Relaxed crystal structures

TaSBr (F-43m), relaxed in r2SCAN:
{"group": "F-43m", "cell": {"a": 10.283}, "sites": [["Ta", "16e", 0.0998, 0.0998, 0.0998], ["S", "16e", 0.8701, 0.8701, 0.8701], ["Br", "16e", 0.371, 0.371, 0.371]]}

VSeBr (I-4m2), relaxed in r2SCAN:
{"group": "I-4m2", "cell": {"a": 7.466, "c": 10.142}, "sites": [["V", "8i", 0.2343, 0, 0.1011], ["Se", "8i", 0.2369, 0, 0.8649], ["Br", "8i", 0.265, 0, 0.3736]]}

VSBr (I-4m2), relaxed in r2SCAN:
{"group": "I-4m2", "cell": {"a": 7.296, "c": 9.946}, "sites": [["V", "8i", 0.2282, 0, 0.0993], ["S", "8i", 0.2289, 0, 0.871], ["Br", "8i", 0.2602, 0, 0.3749]]}

CrSBr (F-43m), relaxed in r2SCAN:
{"group": "F-43m", "cell": {"a": 10.273}, "sites": [["Cr", "16e", 0.1161, 0.1161, 0.1161], ["S", "16e", 0.8882, 0.8882, 0.8882], ["Br", "16e", 0.3723, 0.3723, 0.3723]]}

VSeCl (I-4m2), relaxed in r2SCAN:
{"group": "I-4m2", "cell": {"a": 7.291, "c": 9.867}, "sites": [["V", "8i", 0.242, 0, 0.1037], ["Se", "8i", 0.2399, 0, 0.8617], ["Cl", "8i", 0.2748, 0, 0.3695]]}

VTeI (I-4m2), relaxed in r2SCAN:
{"group": "I-4m2", "cell": {"a": 8.098, "c": 10.932}, "sites": [["V", "8i", 0.2356, 0, 0.1004], ["Te", "8i", 0.2376, 0, 0.8615], ["I", "8i", 0.2653, 0, 0.3751]]}

VSCl (I-4m2), relaxed in r2SCAN:
{"group": "I-4m2", "cell": {"a": 7.085, "c": 9.66}, "sites": [["V", "8i", 0.2349, 0, 0.1022], ["S", "8i", 0.2349, 0, 0.8676], ["Cl", "8i", 0.2684, 0, 0.3706]]}
